Relaxed structures: amorphous Si73Y11Al10Mg6 oxynitride with 20% N

A learned potential made each cell by melting and quenching, and DFT then relaxed it at 0 K.

A cell of the glass, with its volume free (Al3Mg3N13O50Si28Y4), relaxed in r2SCAN+rVV10:
101
Lattice="10.9124 0 0 0 10.9124 0 0 0 10.9124" pbc="T T T"
O 9.24 3.083 0.027
Al 10.64 4.171 0.038
Mg 6.506 10.007 0.113
O 3.429 5.237 0.162
O 7.686 5.969 0.275
N 0.322 9.188 0.34
Si 9.726 10.003 0.317
Si 5.064 2.108 0.361
O 3.56 2.609 0.505
O 1.255 3.627 0.496
Y 5.586 6.587 0.617
O 2.387 10.907 0.553
O 10.241 5.667 0.793
Si 2.735 3.931 0.932
Si 8.858 6.106 1.414
Si 1.456 9.907 1.44
N 6.287 8.617 1.723
O 5.819 2.153 1.824
O 8.986 10.056 1.913
O 8.916 7.592 2.056
O 5.588 5.046 2.16
O 2.475 8.945 2.248
Si 7.874 8.74 2.442
O 0.543 10.724 2.483
N 2.953 4.17 2.63
O 3.878 6.831 2.586
O 8.632 5.192 2.768
O 5.311 10.786 2.826
Y 7.827 2.981 3.03
Si 4.236 5.257 3.008
Si 9.983 10.831 3.164
Si 5.175 1.426 3.254
N 9.427 1.461 3.326
O 3.547 1.634 3.26
Si 5.702 9.301 3.33
Si 3.087 8.031 3.435
Si 2.493 2.822 3.649
O 0.906 2.593 3.665
N 7.27 9.126 3.974
Si 9.427 5.29 4.299
O 0.019 5.9 4.314
N 6.264 2.015 4.402
Si 10.336 2.403 4.426
O 2.024 7.429 4.415
N 4.343 8.794 4.402
O 9.844 9.884 4.427
O 4.414 5.172 4.632
N 9.3 3.693 4.673
O 8.453 6.296 5.1
O 2.861 3.059 5.221
Al 8.378 9.642 5.328
Si 0.986 6.603 5.464
O 5.086 0.116 5.661
Si 3.412 4.421 5.778
Si 6.333 1.181 5.933
O 10.605 1.691 5.874
O 2.329 5.631 5.97
Si 4.162 9.767 5.963
O 7.619 0.113 6.201
O 0.437 7.912 6.253
O 2.657 10.284 6.369
Si 7.887 6.857 6.527
O 6.401 6.223 6.604
Y 4.362 6.764 6.642
N 8.483 8.451 6.729
O 0.13 5.698 6.945
Mg 6.272 4.194 7.034
O 4.345 4.511 7.051
N 6.148 2.118 7.286
N 4.614 8.851 7.31
Si 0.1 1.909 7.411
Al 10.143 7.362 7.419
O 1.033 3.234 7.539
O 0.815 0.536 7.832
O 8.706 6.236 7.785
Si 2.103 10.524 7.885
Si 0.727 4.729 8.093
Y 7.813 9.972 8.312
O 9.847 2.033 8.524
O 7.429 3.884 8.608
O 2.148 5.261 8.694
O 1.71 9.2 8.732
Si 6.756 2.401 8.826
O 3.194 0.38 8.87
Si 4.754 8.478 8.95
O 10.464 7.83 9.06
N 4.408 6.824 9.195
O 10.538 4.693 9.275
Mg 8.553 5.193 9.385
O 6.266 8.898 9.395
N 7.627 1.115 9.593
Si 2.953 6.157 9.764
Si 0.843 8.337 9.834
Si 9.152 1.741 9.987
O 5.702 2.871 10.049
O 3.958 9.193 10.223
O 1.874 7.207 10.374
O 8.469 9.452 10.427
Si 3.528 10.743 10.355
O 10.031 0.622 10.81
O 4.947 0.491 10.907

A cell of the glass, with its volume free (Al4Mg2N13O50Si27Y5), relaxed in r2SCAN+rVV10:
101
Lattice="10.6983 0 0 0 10.6983 0 0 0 10.6983" pbc="T T T"
O 4.102 6.638 0.007
N 7.315 2.864 0.084
Si 6.29 1.483 0.334
Si 2.267 9.962 0.258
N 0.709 2.89 0.371
O 3.245 4.084 0.414
Si 4.671 5.154 0.408
O 8.83 5.412 0.351
Si 1.576 4.398 0.498
Si 10.3 8.747 0.815
O 7.216 0.316 0.93
Si 7.859 4.228 0.964
N 6.316 5.034 1.218
N 3.691 9.602 1.186
O 0.895 9.828 1.201
O 4.961 1.5 1.411
O 10.643 7.366 1.507
O 9.756 1.059 1.598
O 9.035 9.421 1.633
Si 10.43 2.537 1.74
O 9.103 3.533 1.946
Si 8.43 0.194 1.973
O 1.411 4.947 2.016
Si 4.413 0.079 2.151
O 4.271 5.661 2.229
Si 5.855 5.713 2.741
O 0.817 2.079 2.928
O 5.627 10.175 2.993
Mg 0.334 10.575 3.006
Al 2.821 5.184 3.113
O 6.162 7.284 3.105
O 3.258 0.608 3.242
Y 10.614 6.651 3.508
N 8.037 0.683 3.585
O 3.531 3.614 3.619
Al 2.126 2.657 4.022
N 6.399 4.762 4.01
O 10.131 8.988 4.013
O 2.123 6.413 4.081
O 8.379 6.557 4.222
Si 6.631 10.552 4.201
O 9.558 4.547 4.363
Si 7.092 7.557 4.425
O 7.214 9.137 4.695
O 1.434 10.076 4.666
Si 2.855 0.181 4.791
O 1.295 3.964 4.802
Si 7.925 4.784 4.772
Y 5.214 3.078 5.029
Si 8.49 1.58 5.067
O 7.637 2.983 5.09
O 5.863 0.888 5.203
O 10.061 2.082 5.168
Si 10.535 3.632 5.282
Si 0.28 9.006 5.39
N 2.644 1.693 5.513
O 3.848 9.863 5.522
O 0.599 7.423 5.635
O 4.061 6.69 5.734
Al 2.324 6.773 5.85
O 6.56 7.078 5.857
O 8.235 0.643 6.346
O 8.072 5.065 6.401
Si 5.326 6.442 6.627
O 10.526 4.198 6.837
O 5.359 4.81 6.848
O 10.65 9.505 6.867
O 2.507 8.301 7.043
Si 3.431 9.584 7.093
Si 2.879 1.838 7.237
O 1.986 5.768 7.312
N 4.448 2.476 7.38
Si 9.17 4.992 7.538
Y 6.314 0.741 7.56
O 2.766 0.248 7.688
O 4.894 9.545 7.778
O 6.809 3.092 8.057
Si 5.314 3.747 8.087
Al 1.283 4.441 8.132
O 5.524 7.047 8.132
O 7.275 9.3 8.28
N 9.675 6.333 8.393
Y 9.3 10.197 8.353
N 1.931 2.7 8.477
Y 0.96 7.588 8.501
Si 5.923 8.542 8.614
O 8.059 1.18 8.937
N 9.132 3.919 8.917
Si 7.966 2.752 9.195
O 10.691 0.806 9.306
O 5.004 4.339 9.568
O 5.432 1.239 9.691
Si 1.092 1.803 9.752
Si 9.827 5.322 9.767
N 0.884 5.254 9.873
N 2.524 8.689 9.875
O 10.184 8.749 9.91
Mg 3.809 2.291 10.173
O 5.489 8.671 10.158
O 2.356 0.88 10.479
Si 3.987 8.281 10.682

A cell of the glass, with its volume free (Al4Mg2N12O50Si27Y4), relaxed in r2SCAN+rVV10:
99
Lattice="10.7426 0 0 0 10.7426 0 0 0 10.7426" pbc="T T T"
O 6.565 6.514 0.131
O 9.089 8.346 0.119
O 10.737 2.895 0.208
O 4.022 5.89 0.256
O 1.152 6.235 0.728
Y 7.549 4.609 0.853
Si 3.822 8.899 1.009
O 6.618 9.898 0.954
O 10.609 10.414 1.025
Al 5.589 0.687 1.063
Si 5.278 6.324 1.148
O 8.582 1.288 1.212
O 2.192 1.887 1.256
N 3.999 10.537 1.259
O 9.023 5.93 1.42
Si 0.861 2.71 1.541
O 2.319 8.494 1.462
Si 9.179 7.509 1.556
Si 1.383 7.266 1.932
Si 9.793 0.573 2.031
N 5.049 7.86 1.982
Si 3.32 1.084 2.121
Si 6.495 8.891 2.2
N 4.77 2.007 2.266
O 1.178 4.069 2.31
N 5.521 5.063 2.257
O 10.602 7.817 2.316
O 7.212 3.082 2.361
O 7.904 8.107 2.458
O 10.593 1.922 2.583
Si 5.662 3.379 2.782
N 2.183 6.492 3.228
O 2.45 0.573 3.439
O 9.101 0.182 3.453
Mg 8.551 2.268 3.496
O 6.171 9.845 3.511
Si 1.664 4.919 3.563
Y 4.468 6.319 4.033
O 3.004 4.134 4.198
O 1.007 9.185 4.443
O 3.667 9.2 4.375
N 5.65 3.493 4.527
O 0.341 5.209 4.525
Si 2.304 10.138 4.528
N 8.5 3.77 4.815
Si 5.23 9.442 4.758
Mg 1.448 7.311 5.057
Y 9.572 9.586 5.125
Si 4.106 3.337 5.185
O 6.545 5.77 5.214
O 5.716 7.942 5.161
Si 9.953 4.321 5.402
O 3.717 1.83 5.507
Si 6.984 4.177 5.487
N 8.507 7.65 5.623
O 0.194 3.072 5.834
O 3.041 6.48 5.825
Si 6.93 7.158 6.001
O 5.452 10.39 6.01
O 2.228 10.667 6.074
O 4.08 4.154 6.559
O 9.689 5.354 6.663
O 0.232 7.791 6.656
O 8.586 10.512 6.743
Si 3.036 1.128 6.803
Si 9.481 6.943 6.776
Si 3.159 5.412 7.039
O 6.891 4.09 7.08
O 1.66 4.716 7.242
Si 0.959 3.246 7.262
O 2.06 2.127 7.548
O 6.766 7.179 7.587
O 4.036 8.785 7.627
Si 4.977 10.062 7.559
O 4.1 0.639 7.92
O 6.94 1.645 7.884
Si 7.751 0.284 8.012
O 10.538 2.918 8.317
O 6.428 9.919 8.338
N 3.97 6.021 8.36
O 9.425 7.396 8.382
Si 0.294 8.006 8.39
Al 6.657 3.23 8.568
Al 3.403 7.693 8.845
O 0.217 9.494 8.929
N 1.564 7.129 9.007
N 8.601 0.237 9.507
Y 7.222 8.073 9.46
O 5.299 3.94 9.557
O 10.502 5.105 9.64
Si 9.987 3.562 9.67
Si 4.008 4.942 9.655
O 2.39 4.495 9.842
N 8.3 3.204 9.855
Si 1.259 5.715 9.953
O 4.177 8.454 10.235
Al 9.899 9.887 10.256
Si 7.995 1.538 10.445
O 6.39 1.607 10.582

A cell of the glass, with its volume free (Al3Mg3N13O50Si28Y4), relaxed in r2SCAN+rVV10:
101
Lattice="10.6726 0 0 0 10.6726 0 0 0 10.6726" pbc="T T T"
N 6.677 7.897 0.14
O 8.583 5.885 0.215
O 4.673 5.954 0.22
Y 0.32 9.833 0.153
O 10.212 3.646 0.365
O 2.119 3.353 0.622
Si 8.776 4.352 0.623
O 9.218 8.256 0.807
O 1.113 8.241 1.158
O 3.6 1.373 1.379
Si 1.163 6.665 1.452
Si 7.35 0.507 1.567
Si 2.303 2.448 1.982
O 5.984 10.296 1.961
N 8.857 10.56 2.001
O 5.76 4.075 2.065
Mg 5.979 8.223 2.066
O 1.135 1.359 2.218
O 7.12 1.943 2.273
N 8.461 4.347 2.297
O 2.57 6.587 2.269
Si 8.982 8.905 2.329
O 0.012 5.984 2.363
Al 4.369 0.111 2.626
O 3.228 9.495 2.554
Si 7.096 3.485 2.837
O 2.944 3.404 3.041
O 7.701 8.142 3.049
Y 4.167 5.194 3.198
O 4.629 7.461 3.167
Si 3.081 7.996 3.226
Si 9.623 5.156 3.31
O 10.188 8.879 3.406
Y 10.594 0.372 3.715
O 10.504 3.89 3.866
O 4.677 0.729 4.212
O 6.547 6.213 4.257
O 7.072 3.68 4.462
N 9.192 6.274 4.482
Si 7.819 7.211 4.49
N 2.142 7.81 4.568
Mg 0.145 7.459 4.702
O 1.467 2.377 5.2
Si 10.613 3.038 5.214
N 9.637 1.66 5.349
N 4.746 4.58 5.323
Si 6.38 4.948 5.309
O 1.743 10.543 5.358
O 7.149 0.45 5.492
Si 5.495 0.47 5.561
O 7.688 8.296 5.709
Al 1.883 8.863 5.993
O 5.513 9.627 6.209
Si 1.703 1.182 6.269
Si 7.23 9.723 6.439
O 10.476 4.009 6.478
O 2.226 4.744 6.528
O 0.234 8.392 6.504
Si 3.825 4.977 6.637
O 7.092 5.559 6.637
O 5.096 1.581 6.7
Si 9.5 1.038 6.915
O 8.968 10.096 6.853
O 4.107 6.533 6.97
O 2.999 8.993 7.319
N 0.465 1.04 7.507
O 2.759 1.703 7.481
Si 0.915 4.576 7.47
O 4.204 4.003 7.942
Al 9.815 8.613 7.913
Si 4.804 2.489 7.969
O 0.538 6.026 8.03
Si 3.691 7.721 7.958
Si 7.832 5.806 8.104
O 6.959 10.055 8.201
N 8.58 1.625 8.307
N 8.745 4.472 8.401
Si 1.479 1.874 8.578
O 6.301 2.91 8.567
N 8.508 7.362 8.624
Si 7.939 3.133 8.793
N 1.194 3.529 8.849
O 5.034 7.955 8.868
Si 8.069 0.222 9.11
O 6.424 5.695 9.13
O 2.748 7.058 9.084
O 0.446 8.301 9.217
Si 1.179 6.853 9.262
O 9.358 9.964 9.37
O 4.279 2.045 9.549
Mg 5.808 9.547 9.75
O 1.885 0.968 9.935
Si 5.621 6.865 9.97
O 4.102 10.143 10.299
Si 3.497 0.89 10.427
Si 0.966 4.14 10.449
Si 8.277 7.4 10.374
O 7.202 0.457 10.523
O 7.679 3.35 10.529
Y 5.426 3.996 10.5
N 1.073 5.83 10.625
